Relaxed structures from a DFT study of an adatom of Fe on free-standing monolayer phosphorene

They can include metastable forms and reference structures, such as a clean host or a free molecule. Learned potentials proposed many of the starting structures, and made any amorphous part.

A slab (FeP144, charge -1, net moment 5 μB), relaxed in r2SCAN+rVV10:
145
Lattice="19.7268 0 0 0 27.5215 0 0 0 18" pbc="T T F"
P 1.638 25.646 7.243
P 18.089 25.646 7.243
P 0 27.113 7.213
P 0 22.494 7.386
P 4.948 25.636 7.403
P 14.779 25.636 7.403
P 3.299 27.106 7.359
P 6.592 27.11 7.427
P 9.863 27.106 7.447
P 13.135 27.11 7.426
P 16.428 27.106 7.358
P 1.636 2.684 7.518
P 4.929 2.701 7.501
P 8.22 2.715 7.494
P 11.507 2.715 7.493
P 14.798 2.701 7.501
P 18.091 2.684 7.518
P 0 4.156 7.542
P 3.278 4.158 7.542
P 6.569 4.175 7.53
P 9.863 4.185 7.523
P 13.157 4.175 7.53
P 16.449 4.158 7.542
P 1.664 21.051 7.506
P 8.215 21.058 7.538
P 11.512 21.058 7.538
P 18.063 21.051 7.506
P 6.579 22.538 7.519
P 9.863 22.521 7.513
P 13.148 22.538 7.518
P 3.274 22.556 7.538
P 16.453 22.555 7.537
P 8.227 25.633 7.45
P 11.499 25.633 7.45
P 1.645 7.286 7.586
P 4.933 7.287 7.582
P 8.22 7.289 7.577
P 11.507 7.289 7.576
P 14.794 7.287 7.581
P 18.082 7.286 7.586
P 0 8.754 7.595
P 3.289 8.755 7.595
P 6.576 8.756 7.591
P 9.863 8.757 7.589
P 13.151 8.756 7.59
P 16.438 8.755 7.595
P 1.646 11.881 7.602
P 4.937 11.881 7.603
P 8.222 11.882 7.601
P 11.505 11.882 7.601
P 14.79 11.881 7.603
P 18.081 11.881 7.602
P 0 13.348 7.599
P 3.292 13.349 7.6
P 16.435 13.349 7.6
P 6.579 13.351 7.602
P 9.863 13.351 7.598
P 13.148 13.351 7.602
P 1.648 16.474 7.581
P 4.938 16.475 7.587
P 8.22 16.482 7.588
P 11.507 16.482 7.588
P 14.789 16.475 7.587
P 18.079 16.474 7.581
P 0 17.939 7.565
P 3.294 17.942 7.572
P 9.863 17.948 7.578
P 16.433 17.942 7.572
P 6.575 17.95 7.578
P 13.151 17.95 7.578
P 4.921 21.088 7.555
P 14.806 21.088 7.555
P 0 0.281 9.425
P 1.567 24.907 9.405
P 18.16 24.907 9.405
P 3.286 0.317 9.492
P 16.44 0.317 9.492
P 6.584 0.373 9.54
P 13.143 0.373 9.539
P 0 23.347 9.478
P 4.939 24.891 9.529
P 14.788 24.891 9.529
P 9.863 0.391 9.558
P 1.639 1.773 9.583
P 4.914 1.808 9.568
P 14.813 1.807 9.568
P 18.087 1.773 9.583
P 8.217 1.854 9.577
P 11.51 1.854 9.577
P 0 4.957 9.646
P 3.287 4.959 9.645
P 6.577 4.963 9.642
P 9.863 4.966 9.641
P 13.15 4.963 9.642
P 16.439 4.959 9.645
P 0 18.795 9.646
P 1.637 20.27 9.62
P 18.09 20.27 9.621
P 6.566 23.4 9.596
P 9.863 23.381 9.601
P 13.161 23.4 9.596
P 3.259 23.466 9.614
P 16.468 23.466 9.614
P 8.224 24.854 9.57
P 11.503 24.854 9.57
P 1.643 6.428 9.667
P 4.932 6.43 9.665
P 8.22 6.435 9.666
P 11.507 6.435 9.666
P 14.795 6.43 9.665
P 18.083 6.429 9.667
P 0 9.578 9.688
P 3.29 9.578 9.689
P 6.579 9.577 9.692
P 9.863 9.574 9.694
P 13.148 9.577 9.691
P 16.437 9.578 9.689
P 1.645 11.047 9.693
P 4.935 11.046 9.696
P 8.223 11.046 9.698
P 11.504 11.046 9.698
P 14.792 11.046 9.696
P 18.082 11.047 9.693
P 0 14.188 9.686
P 3.289 14.188 9.689
P 6.58 14.188 9.696
P 9.863 14.188 9.696
P 13.147 14.188 9.696
P 16.437 14.188 9.689
P 1.645 15.657 9.678
P 4.935 15.656 9.686
P 8.222 15.659 9.691
P 11.505 15.659 9.691
P 14.792 15.656 9.686
P 18.082 15.657 9.678
P 3.283 18.802 9.653
P 6.574 18.799 9.668
P 9.863 18.797 9.671
P 13.153 18.799 9.668
P 16.444 18.802 9.653
P 4.928 20.269 9.652
P 8.219 20.267 9.651
P 11.508 20.267 9.651
P 14.798 20.269 9.652
Fe 0 25.996 10.787

A slab (FeP144, charge -1, net moment 3 μB), relaxed in HSE06:
145
Lattice="19.7035 0 0 0 27.4992 0 0 0 18" pbc="T T F"
P 0 27.096 7.22
P 1.61 25.623 7.264
P 18.094 25.623 7.264
P 0 22.437 7.351
P 4.908 25.623 7.427
P 14.795 25.623 7.426
P 3.255 27.086 7.392
P 6.564 27.082 7.441
P 13.14 27.083 7.441
P 16.449 27.086 7.391
P 1.628 2.682 7.494
P 4.908 2.691 7.502
P 8.205 2.704 7.498
P 11.498 2.704 7.498
P 14.796 2.691 7.502
P 18.076 2.682 7.494
P 0 4.158 7.537
P 3.264 4.155 7.531
P 6.55 4.16 7.531
P 9.852 4.172 7.523
P 13.153 4.16 7.532
P 16.44 4.155 7.531
P 1.665 21.008 7.501
P 18.038 21.008 7.5
P 3.251 22.537 7.535
P 6.56 22.521 7.532
P 9.852 22.509 7.525
P 13.144 22.521 7.532
P 16.453 22.537 7.533
P 8.208 25.613 7.464
P 11.495 25.613 7.463
P 9.852 27.082 7.459
P 1.637 7.277 7.57
P 4.919 7.281 7.573
P 8.206 7.282 7.574
P 11.498 7.282 7.574
P 14.785 7.281 7.573
P 18.066 7.277 7.57
P 0 8.749 7.593
P 3.276 8.747 7.592
P 6.562 8.749 7.591
P 9.852 8.747 7.59
P 13.142 8.749 7.591
P 16.427 8.747 7.592
P 1.64 11.869 7.606
P 4.922 11.87 7.608
P 8.209 11.871 7.609
P 11.495 11.871 7.609
P 14.782 11.87 7.608
P 18.064 11.869 7.606
P 0 13.338 7.605
P 3.28 13.338 7.608
P 6.565 13.338 7.611
P 9.852 13.338 7.611
P 13.139 13.338 7.611
P 16.424 13.338 7.607
P 1.642 16.456 7.589
P 4.923 16.458 7.599
P 8.208 16.465 7.601
P 11.496 16.465 7.601
P 14.78 16.458 7.598
P 18.062 16.456 7.589
P 0 17.923 7.561
P 3.283 17.925 7.574
P 6.562 17.93 7.587
P 9.852 17.932 7.591
P 13.142 17.93 7.586
P 16.421 17.925 7.573
P 8.2 21.048 7.553
P 11.503 21.048 7.552
P 4.901 21.075 7.56
P 14.803 21.075 7.559
P 1.513 24.845 9.446
P 18.19 24.845 9.445
P 3.252 0.329 9.517
P 16.451 0.329 9.517
P 0 0.362 9.494
P 6.561 0.375 9.529
P 9.852 0.388 9.542
P 13.143 0.374 9.529
P 0 23.267 9.459
P 4.904 24.867 9.53
P 14.799 24.867 9.529
P 1.639 1.821 9.587
P 4.891 1.808 9.56
P 8.2 1.848 9.559
P 11.503 1.848 9.559
P 14.813 1.808 9.56
P 18.065 1.821 9.587
P 0 4.953 9.645
P 3.275 4.951 9.628
P 6.56 4.957 9.619
P 9.852 4.96 9.612
P 13.144 4.957 9.619
P 16.429 4.951 9.628
P 1.637 6.424 9.646
P 4.915 6.422 9.639
P 8.205 6.425 9.637
P 11.499 6.425 9.637
P 14.789 6.422 9.639
P 18.066 6.424 9.646
P 0 18.775 9.639
P 3.271 18.782 9.644
P 16.433 18.783 9.644
P 8.204 20.249 9.638
P 11.499 20.249 9.637
P 1.63 20.251 9.621
P 4.911 20.253 9.64
P 14.792 20.254 9.639
P 18.074 20.251 9.621
P 3.233 23.434 9.605
P 6.542 23.387 9.589
P 9.852 23.367 9.585
P 13.161 23.387 9.588
P 16.47 23.434 9.604
P 8.205 24.835 9.557
P 11.499 24.835 9.557
P 0 9.562 9.683
P 3.28 9.562 9.679
P 6.564 9.563 9.673
P 9.852 9.562 9.671
P 13.139 9.563 9.673
P 16.424 9.562 9.678
P 1.64 11.033 9.685
P 4.922 11.032 9.682
P 8.208 11.03 9.68
P 11.495 11.031 9.68
P 14.782 11.032 9.682
P 18.064 11.033 9.685
P 0 14.174 9.685
P 3.279 14.174 9.685
P 6.565 14.172 9.685
P 9.852 14.175 9.683
P 13.138 14.172 9.685
P 16.425 14.174 9.684
P 1.639 15.645 9.68
P 4.923 15.641 9.681
P 8.207 15.642 9.679
P 11.496 15.642 9.679
P 14.781 15.642 9.68
P 18.064 15.645 9.68
P 6.556 18.785 9.652
P 9.852 18.783 9.656
P 13.147 18.785 9.652
Fe 0 26.017 10.78

A slab (FeP144, charge -1, net moment 3 μB), relaxed in HSE06:
145
Lattice="19.7035 0 0 0 27.4992 0 0 0 18" pbc="T T F"
P 0.066 27.118 7.205
P 16.354 27.117 7.206
P 18.062 2.763 7.357
P 0.025 4.208 7.443
P 16.395 4.208 7.443
P 1.66 2.727 7.489
P 4.925 2.72 7.466
P 8.21 2.723 7.474
P 11.495 2.72 7.466
P 14.76 2.727 7.49
P 3.296 4.205 7.477
P 6.567 4.189 7.487
P 9.854 4.189 7.488
P 13.125 4.205 7.477
P 1.644 7.305 7.516
P 4.928 7.307 7.522
P 8.21 7.308 7.52
P 11.492 7.307 7.522
P 14.776 7.305 7.516
P 18.062 7.309 7.51
P 0.003 8.775 7.535
P 3.285 8.775 7.54
P 6.569 8.777 7.54
P 9.851 8.777 7.541
P 13.135 8.775 7.541
P 16.417 8.775 7.535
P 1.61 25.564 7.485
P 4.929 25.604 7.52
P 8.21 25.608 7.511
P 11.491 25.604 7.52
P 14.81 25.564 7.486
P 3.258 27.033 7.485
P 13.163 27.033 7.486
P 6.568 27.078 7.482
P 9.853 27.077 7.482
P 1.639 11.883 7.581
P 4.924 11.879 7.577
P 8.21 11.876 7.576
P 11.496 11.879 7.578
P 14.781 11.883 7.581
P 18.062 11.884 7.582
P 3.283 13.349 7.593
P 6.568 13.345 7.589
P 9.852 13.345 7.589
P 13.137 13.349 7.594
P -0.001 13.353 7.599
P 16.421 13.353 7.599
P 4.927 16.442 7.612
P 8.21 16.448 7.613
P 11.493 16.442 7.612
P 1.634 16.459 7.633
P 14.785 16.458 7.634
P 18.062 16.468 7.648
P 3.287 17.915 7.621
P 6.566 17.914 7.615
P 9.854 17.914 7.615
P 13.133 17.915 7.621
P 4.91 21.029 7.631
P 8.21 21.026 7.617
P 11.51 21.029 7.632
P 3.267 22.495 7.627
P 6.561 22.488 7.601
P 9.86 22.488 7.601
P 13.153 22.496 7.628
P 18.062 25.793 7.596
P 0 17.936 7.665
P 16.42 17.935 7.665
P 1.621 21.032 7.673
P 14.799 21.032 7.673
P 18.062 20.997 7.701
P 16.46 22.497 7.762
P 19.663 22.497 7.762
P 16.442 0.374 9.287
P 19.682 0.374 9.286
P 18.062 1.853 9.383
P 3.268 0.414 9.544
P 6.566 0.427 9.545
P 9.854 0.427 9.545
P 13.153 0.414 9.544
P 4.911 1.878 9.534
P 8.21 1.893 9.544
P 11.509 1.878 9.535
P 16.426 4.978 9.538
P 19.698 4.978 9.538
P 1.632 1.887 9.559
P 14.788 1.887 9.56
P 3.29 4.99 9.564
P 6.567 4.993 9.572
P 9.853 4.993 9.572
P 13.13 4.99 9.564
P 1.638 6.448 9.578
P 14.783 6.448 9.579
P 4.927 6.464 9.589
P 8.21 6.459 9.585
P 11.493 6.464 9.59
P 18.062 6.452 9.571
P 0 9.565 9.625
P 3.284 9.567 9.628
P 6.569 9.569 9.628
P 9.851 9.569 9.629
P 13.136 9.567 9.629
P 16.42 9.565 9.625
P 1.641 11.035 9.647
P 4.925 11.037 9.646
P 8.21 11.039 9.646
P 11.495 11.037 9.646
P 14.779 11.035 9.648
P 18.062 11.034 9.648
P 1.558 24.799 9.631
P 4.93 24.845 9.611
P 8.21 24.826 9.606
P 11.49 24.845 9.612
P 14.862 24.799 9.632
P 0.002 14.149 9.687
P 3.286 14.147 9.679
P 6.569 14.146 9.674
P 9.851 14.146 9.674
P 13.134 14.147 9.679
P 16.418 14.149 9.687
P 1.646 15.617 9.702
P 4.929 15.615 9.687
P 8.21 15.616 9.686
P 11.491 15.615 9.687
P 14.774 15.617 9.703
P 18.062 15.616 9.713
P 3.293 18.722 9.699
P 6.569 18.737 9.692
P 9.851 18.737 9.692
P 13.127 18.722 9.7
P 1.661 20.2 9.748
P 4.925 20.202 9.705
P 8.21 20.205 9.693
P 11.495 20.202 9.706
P 14.759 20.2 9.749
P 3.27 23.407 9.666
P 6.563 23.365 9.653
P 9.857 23.365 9.653
P 13.15 23.407 9.667
P 0.019 18.725 9.756
P 16.401 18.725 9.756
P 18.062 20.183 9.774
P 0.142 23.103 9.899
P 16.278 23.103 9.9
Fe 18.062 26.198 9.98
P 18.062 24.04 10.795

A slab (FeP144, charge -2, net moment 2 μB), relaxed in r2SCAN+rVV10:
145
Lattice="19.7268 0 0 0 27.5215 0 0 0 18" pbc="T T F"
P 14.66 25.861 7.247
P 12.997 27.325 7.222
P 16.36 27.296 7.192
P 18.055 2.735 7.336
P 8.156 2.767 7.332
P 11.428 2.808 7.298
P 14.737 2.781 7.306
P 16.415 4.217 7.33
P 9.777 4.268 7.325
P 13.095 4.261 7.317
P 11.453 25.747 7.332
P 17.911 25.725 7.296
P 1.593 2.695 7.398
P 4.87 2.715 7.38
P 3.225 4.174 7.383
P 6.494 4.207 7.356
P 19.705 4.192 7.365
P 1.627 7.323 7.379
P 4.906 7.326 7.374
P 8.188 7.334 7.367
P 11.483 7.333 7.361
P 14.78 7.327 7.362
P 18.069 7.324 7.37
P 3.267 8.795 7.396
P 6.547 8.801 7.392
P 9.838 8.8 7.387
P 13.135 8.796 7.389
P 16.427 8.794 7.394
P 19.713 8.793 7.399
P 4.95 11.893 7.449
P 8.235 11.892 7.449
P 8.162 25.656 7.428
P 6.492 27.098 7.418
P 9.767 27.158 7.351
P 1.655 11.902 7.457
P 11.524 11.899 7.456
P 14.811 11.904 7.465
P 18.094 11.906 7.466
P 0.014 13.372 7.505
P 3.309 13.362 7.486
P 6.596 13.361 7.483
P 9.879 13.362 7.488
P 13.168 13.37 7.503
P 16.454 13.375 7.515
P 4.887 25.591 7.526
P 3.178 26.986 7.529
P 19.673 27.02 7.493
P 1.695 16.438 7.576
P 4.996 16.442 7.556
P 8.278 16.471 7.567
P 11.558 16.476 7.582
P 14.847 16.489 7.625
P 18.114 16.473 7.625
P 3.347 17.902 7.596
P 6.628 17.927 7.588
P 9.918 17.943 7.607
P 4.982 21.018 7.643
P 8.289 21.032 7.606
P 6.627 22.487 7.594
P 9.947 22.493 7.562
P 0.056 17.913 7.671
P 13.199 17.949 7.656
P 16.487 17.959 7.715
P 1.693 20.996 7.731
P 11.618 21.051 7.662
P 3.327 22.469 7.692
P 13.257 22.539 7.679
P 1.542 25.506 7.666
P 18.161 20.988 7.894
P 14.919 21.099 7.875
P 0.055 22.47 7.919
P 16.595 22.45 8.388
Fe 16.93 24.585 9.032
P 13.062 0.522 9.347
P 16.351 0.47 9.329
P 9.811 0.508 9.429
P 18.009 1.914 9.428
P 8.157 1.953 9.431
P 11.432 1.998 9.39
P 14.722 1.967 9.395
P 9.815 5.039 9.436
P 13.108 5.026 9.428
P 16.407 5.01 9.436
P 11.468 6.498 9.45
P 14.766 6.481 9.447
P 14.761 25.219 9.353
P 19.63 0.416 9.532
P 6.531 0.468 9.485
P 1.566 1.885 9.508
P 4.868 1.909 9.483
P 3.25 5.017 9.473
P 6.532 5.028 9.456
P 19.695 5.014 9.461
P 1.61 6.485 9.472
P 4.889 6.49 9.468
P 8.171 6.503 9.459
P 18.051 6.479 9.457
P 0 9.572 9.513
P 3.285 9.576 9.511
P 6.57 9.574 9.509
P 9.858 9.568 9.504
P 13.147 9.565 9.504
P 16.438 9.567 9.509
P 1.644 11.041 9.54
P 4.93 11.043 9.536
P 8.218 11.037 9.534
P 11.505 11.033 9.535
P 14.793 11.031 9.54
P 18.082 11.035 9.542
P 8.254 24.888 9.543
P 11.529 24.995 9.463
P 3.227 0.435 9.559
P 0.04 14.117 9.63
P 3.333 14.113 9.609
P 6.616 14.121 9.604
P 9.891 14.126 9.608
P 13.171 14.124 9.625
P 16.464 14.121 9.641
P 4.974 15.585 9.64
P 8.254 15.595 9.644
P 9.943 23.482 9.58
P 13.246 23.643 9.618
P 5.003 24.849 9.64
P 1.693 15.579 9.657
P 11.532 15.595 9.655
P 14.819 15.587 9.685
P 18.119 15.581 9.688
P 3.388 18.661 9.714
P 6.652 18.724 9.697
P 9.917 18.751 9.714
P 4.997 20.169 9.729
P 8.276 20.215 9.703
P 6.651 23.39 9.654
P 0.124 18.586 9.809
P 13.158 18.687 9.777
P 16.478 18.67 9.85
P 1.735 20.1 9.806
P 11.563 20.218 9.756
P 3.391 23.374 9.762
P 1.683 24.761 9.819
P 14.812 20.14 9.899
P 18.206 20.06 9.922
P 0.312 23.048 10.054
P 16.556 22.871 10.595
P 18.3 24.117 10.808

A slab (FeP144, charge -2), relaxed in r2SCAN+rVV10:
145
Lattice="19.7268 0 0 0 27.5215 0 0 0 18" pbc="T T F"
P 14.629 25.933 7.146
P 16.431 27.271 7.124
P 12.947 27.371 7.29
P 11.416 25.763 7.37
P 9.734 27.178 7.507
P 8.136 25.665 7.568
P 6.471 27.112 7.627
P 18.083 2.713 7.735
P 4.889 2.764 7.732
P 8.181 2.817 7.686
P 11.443 2.811 7.684
P 9.932 22.43 7.699
P 4.865 25.606 7.719
P 3.159 27.006 7.744
P 1.611 2.723 7.775
P 14.787 2.677 7.789
P 3.236 4.217 7.815
P 13.166 4.182 7.819
P 16.419 4.16 7.807
P 19.709 4.203 7.81
P 6.518 4.255 7.792
P 9.815 4.308 7.781
P 8.269 20.977 7.838
P 6.613 22.444 7.774
P 13.27 22.472 7.781
P 19.608 26.956 7.776
P 1.633 7.322 7.945
P 4.915 7.333 7.94
P 8.205 7.331 7.943
P 11.507 7.315 7.939
P 14.79 7.305 7.947
P 18.072 7.307 7.947
P 4.955 20.989 7.895
P 11.609 21.001 7.868
P 3.312 22.458 7.899
P 1.543 25.501 7.887
P 3.271 8.798 7.992
P 6.563 8.798 7.99
P 9.863 8.784 7.992
P 13.154 8.778 7.995
P 16.431 8.775 7.993
P 19.711 8.78 7.99
P 4.967 16.427 8.034
P 8.266 16.435 8.034
P 11.559 16.45 8.047
P 3.321 17.893 8.005
P 6.614 17.894 7.991
P 9.909 17.908 7.999
P 13.199 17.927 8.04
P 1.653 21.008 7.996
P 14.932 21.052 8.042
P 0.025 22.501 8.033
P 17.768 25.641 7.963
P 1.649 11.887 8.056
P 4.941 11.881 8.054
P 8.237 11.876 8.052
P 11.53 11.881 8.059
P 14.815 11.886 8.065
P 18.092 11.888 8.064
P 6.593 13.342 8.061
P 9.883 13.344 8.063
P 0.008 13.356 8.068
P 3.299 13.35 8.059
P 13.172 13.351 8.073
P 16.454 13.359 8.076
P 1.665 16.438 8.059
P 14.844 16.466 8.083
P 18.108 16.466 8.093
P 0.033 17.921 8.056
P 16.478 17.945 8.076
P 18.116 21.042 8.086
P 16.531 22.56 8.241
P 16.461 0.166 9.326
P 14.704 25.351 9.264
P 13.051 0.286 9.495
P 11.547 24.993 9.487
P 9.814 0.405 9.632
P 13.309 23.698 9.648
P 6.543 0.411 9.715
P 18.004 1.744 9.747
P 11.479 1.837 9.693
P 8.187 1.875 9.722
P 9.966 23.485 9.672
P 8.267 24.88 9.667
P 19.676 0.32 9.806
P 3.241 0.387 9.801
P 14.768 1.623 9.785
P 1.579 1.828 9.838
P 4.885 1.855 9.781
P 6.664 23.389 9.806
P 5.007 24.836 9.82
P 13.134 4.919 9.94
P 16.426 4.91 9.927
P 19.707 4.931 9.934
P 3.265 4.954 9.939
P 6.547 4.965 9.926
P 9.834 4.963 9.921
Fe 16.734 25.58 9.884
P 1.616 6.412 10.003
P 4.903 6.431 9.997
P 8.191 6.436 10.001
P 11.502 6.407 9.994
P 14.786 6.383 10
P 18.059 6.392 10.001
P 6.638 18.793 10.048
P 4.983 20.242 10.012
P 8.268 20.278 9.972
P 11.556 20.299 10.002
P 3.391 23.365 9.953
P 1.703 24.777 10.013
P 16.444 9.549 10.106
P 0.001 9.556 10.105
P 3.284 9.562 10.105
P 6.574 9.563 10.103
P 9.87 9.551 10.105
P 13.158 9.551 10.108
P 1.641 11.032 10.138
P 4.93 11.034 10.136
P 8.228 11.025 10.131
P 11.515 11.023 10.137
P 14.802 11.021 10.143
P 18.085 11.024 10.144
P 6.605 14.171 10.149
P 4.96 15.637 10.14
P 8.249 15.645 10.135
P 11.532 15.647 10.147
P 3.348 18.762 10.076
P 9.915 18.822 10.052
P 13.171 18.798 10.11
P 1.702 20.222 10.11
P 14.816 20.267 10.136
P 0.026 14.17 10.17
P 3.313 14.168 10.153
P 9.89 14.172 10.151
P 13.175 14.177 10.166
P 16.463 14.174 10.176
P 1.672 15.641 10.164
P 14.821 15.647 10.178
P 18.11 15.641 10.192
P 0.064 18.742 10.155
P 16.471 18.792 10.17
P 18.154 20.225 10.184
P 0.202 23.19 10.173
P 16.468 23.307 10.39
P 18.256 24.383 10.876

A slab (FeP144, charge -2, net moment 2 μB), relaxed in HSE06:
145
Lattice="19.7035 0 0 0 27.4992 0 0 0 18" pbc="T T F"
P 0.068 27.117 7.184
P 16.36 27.106 7.207
P 18.062 2.767 7.341
P 4.93 2.726 7.445
P 11.495 2.723 7.45
P 0.027 4.211 7.423
P 16.394 4.211 7.423
P 1.665 2.733 7.467
P 8.212 2.728 7.455
P 14.761 2.728 7.474
P 3.301 4.21 7.455
P 6.571 4.194 7.463
P 9.855 4.193 7.465
P 13.125 4.205 7.458
P 1.647 7.311 7.498
P 4.932 7.313 7.502
P 8.211 7.312 7.499
P 11.49 7.312 7.503
P 14.774 7.311 7.499
P 18.063 7.315 7.492
P 0.005 8.779 7.518
P 3.289 8.779 7.522
P 6.572 8.782 7.521
P 9.85 8.782 7.522
P 13.132 8.778 7.523
P 16.416 8.779 7.518
P 1.618 25.571 7.468
P 4.935 25.603 7.509
P 8.212 25.606 7.504
P 11.489 25.601 7.514
P 14.806 25.563 7.48
P 3.267 27.036 7.467
P 13.159 27.031 7.475
P 6.573 27.077 7.465
P 9.852 27.075 7.467
P 1.642 11.884 7.573
P 4.927 11.879 7.568
P 8.21 11.876 7.567
P 11.492 11.879 7.568
P 14.778 11.884 7.573
P 18.062 11.886 7.575
P 3.286 13.348 7.592
P 6.57 13.345 7.587
P 9.849 13.345 7.587
P 13.133 13.348 7.592
P 0.001 13.352 7.599
P 16.419 13.352 7.599
P 4.928 16.437 7.62
P 8.208 16.444 7.62
P 11.488 16.437 7.619
P 1.636 16.455 7.643
P 14.781 16.455 7.642
P 3.289 17.91 7.638
P 6.566 17.909 7.628
P 9.85 17.909 7.627
P 13.128 17.909 7.636
P 4.91 21.023 7.644
P 8.208 21.019 7.626
P 11.505 21.021 7.643
P 3.268 22.491 7.64
P 6.56 22.481 7.608
P 9.856 22.48 7.608
P 13.147 22.487 7.641
P 18.073 25.784 7.59
P 18.061 16.462 7.657
P -0.001 17.929 7.683
P 16.418 17.929 7.683
P 1.62 21.031 7.69
P 14.795 21.028 7.688
P 18.06 20.995 7.727
P 16.457 22.491 7.789
P 19.661 22.494 7.79
P 16.45 0.371 9.285
P 19.69 0.383 9.265
P 18.066 1.856 9.368
P 3.276 0.421 9.53
P 6.57 0.433 9.534
P 9.854 0.432 9.535
P 13.152 0.419 9.536
P 1.638 1.891 9.541
P 4.918 1.886 9.522
P 8.212 1.899 9.534
P 11.508 1.883 9.526
P 14.792 1.886 9.548
P 3.294 4.995 9.548
P 13.129 4.994 9.55
P 16.425 4.983 9.521
P 19.701 4.984 9.521
P 6.569 4.997 9.558
P 9.853 4.997 9.559
P 1.642 6.451 9.565
P 4.931 6.468 9.578
P 8.211 6.463 9.576
P 11.492 6.467 9.579
P 14.781 6.45 9.566
P 18.063 6.455 9.556
P 0.002 9.562 9.616
P 3.287 9.564 9.621
P 6.57 9.565 9.624
P 9.85 9.565 9.624
P 13.133 9.564 9.621
P 16.419 9.562 9.616
P 1.644 11.029 9.644
P 4.928 11.032 9.645
P 8.21 11.034 9.647
P 11.492 11.032 9.645
P 14.777 11.03 9.644
P 18.062 11.028 9.643
P 1.561 24.813 9.623
P 8.209 24.83 9.609
P 11.484 24.848 9.614
P 14.852 24.802 9.633
P 4.934 24.853 9.609
P 0.003 14.139 9.696
P 3.289 14.137 9.689
P 6.57 14.136 9.686
P 9.848 14.136 9.686
P 13.129 14.137 9.688
P 16.416 14.139 9.695
P 1.648 15.605 9.714
P 4.93 15.605 9.701
P 8.209 15.605 9.701
P 11.488 15.605 9.7
P 14.771 15.605 9.713
P 18.061 15.605 9.723
P 3.295 18.717 9.723
P 6.569 18.732 9.714
P 9.847 18.73 9.714
P 13.121 18.715 9.721
P 4.926 20.198 9.725
P 8.208 20.199 9.711
P 11.489 20.195 9.724
P 3.272 23.42 9.677
P 6.563 23.371 9.662
P 9.853 23.369 9.662
P 13.141 23.41 9.68
P 0.019 18.717 9.778
P 16.397 18.716 9.777
P 1.661 20.192 9.766
P 14.754 20.19 9.765
P 18.059 20.173 9.796
P 0.148 23.119 9.922
P 16.266 23.11 9.923
Fe 18.077 26.191 9.974
P 18.056 24.04 10.816

A slab (FeP144, net moment 2 μB), relaxed in r2SCAN+rVV10:
145
Lattice="19.7268 0 0 0 27.5215 0 0 0 18" pbc="T T F"
P 18.083 25.431 7.474
P 16.54 26.985 7.691
P 19.626 26.986 7.69
P 1.649 16.45 7.949
P 14.79 16.45 7.949
P 18.083 16.449 7.943
P 0.003 17.917 7.937
P 3.294 17.919 7.941
P 6.576 17.926 7.942
P 9.863 17.926 7.942
P 13.145 17.919 7.941
P 16.436 17.917 7.937
P 1.67 21.009 7.89
P 4.936 21.049 7.921
P 11.503 21.049 7.922
P 14.768 21.009 7.89
P 18.083 21.025 7.871
P 8.22 21.055 7.921
P 0.023 22.472 7.881
P 3.287 22.512 7.901
P 6.575 22.525 7.913
P 9.864 22.525 7.914
P 13.151 22.512 7.902
P 16.415 22.472 7.881
P 1.64 25.63 7.869
P 14.799 25.629 7.87
P 4.91 25.683 7.924
P 8.22 25.667 7.931
P 11.529 25.682 7.925
P 4.913 2.699 8.041
P 8.22 2.695 8.031
P 11.526 2.699 8.042
P 6.568 4.16 8.043
P 9.871 4.16 8.043
P 1.65 7.292 8.048
P 4.931 7.282 8.027
P 8.22 7.278 8.029
P 11.508 7.282 8.028
P 14.79 7.292 8.048
P 6.577 8.749 8.02
P 9.862 8.749 8.02
P -0.001 8.754 8.034
P 3.294 8.761 8.02
P 13.145 8.76 8.02
P 16.44 8.754 8.034
P 1.646 11.868 7.995
P 4.935 11.87 7.992
P 8.219 11.868 7.991
P 11.504 11.87 7.993
P 14.793 11.868 7.995
P 18.083 11.867 7.998
P 0.001 13.336 7.983
P 3.289 13.338 7.981
P 6.578 13.34 7.98
P 9.861 13.34 7.98
P 13.149 13.338 7.981
P 16.438 13.336 7.983
P 4.937 16.451 7.953
P 8.219 16.457 7.955
P 11.501 16.451 7.953
P 3.246 27.143 7.961
P 6.57 27.139 7.963
P 9.869 27.138 7.964
P 13.193 27.142 7.961
P 1.606 2.705 8.057
P 14.833 2.705 8.057
P 3.267 4.166 8.058
P 13.172 4.167 8.058
P 16.45 4.2 8.1
P 19.716 4.201 8.099
P 18.083 7.284 8.065
P 18.084 2.738 8.304
Fe 18.084 26.93 9.387
P 18.083 24.761 9.675
P 1.646 15.649 10.046
P 4.934 15.648 10.05
P 11.505 15.648 10.05
P 14.793 15.649 10.046
P 18.083 15.649 10.041
P -0.001 18.765 10.013
P 3.294 18.758 10.024
P 6.577 18.767 10.025
P 9.861 18.767 10.025
P 13.145 18.757 10.024
P 16.44 18.765 10.013
P 1.649 20.227 9.991
P 4.932 20.235 10.015
P 8.219 20.239 10.015
P 11.507 20.235 10.016
P 14.79 20.226 9.991
P 18.083 20.236 9.971
P 0.004 23.33 9.953
P 16.435 23.33 9.954
P 3.269 23.355 9.988
P 6.568 23.355 9.998
P 9.87 23.355 9.999
P 13.17 23.354 9.989
P 1.618 24.828 9.95
P 4.917 24.819 9.997
P 8.219 24.82 10.009
P 11.522 24.818 9.998
P 14.821 24.828 9.952
P 3.244 0.37 10.081
P 6.569 0.377 10.074
P 9.87 0.377 10.075
P 13.195 0.369 10.081
P 4.909 1.833 10.113
P 8.219 1.848 10.108
P 11.53 1.833 10.114
P 1.643 1.884 10.145
P 14.796 1.883 10.145
P 3.285 5.007 10.146
P 6.574 4.99 10.128
P 9.865 4.99 10.128
P 13.154 5.007 10.146
P 4.936 6.466 10.12
P 8.22 6.459 10.121
P 11.503 6.466 10.121
P 0.002 9.601 10.112
P 3.294 9.599 10.103
P 6.576 9.592 10.102
P 9.862 9.592 10.102
P 13.145 9.599 10.104
P 16.437 9.601 10.112
P 1.649 11.068 10.093
P 4.938 11.067 10.089
P 8.219 11.062 10.087
P 11.501 11.067 10.089
P 14.79 11.068 10.093
P 18.083 11.069 10.096
P 0.001 14.181 10.062
P 3.29 14.179 10.063
P 6.578 14.178 10.063
P 9.861 14.178 10.063
P 13.149 14.179 10.063
P 16.438 14.181 10.062
P 8.219 15.65 10.052
P 0.023 5.048 10.173
P 16.416 5.048 10.173
P 1.669 6.51 10.151
P 14.771 6.51 10.152
P 18.083 6.496 10.169
P 16.544 0.625 10.521
P 19.623 0.625 10.526
P 18.083 2.208 10.5
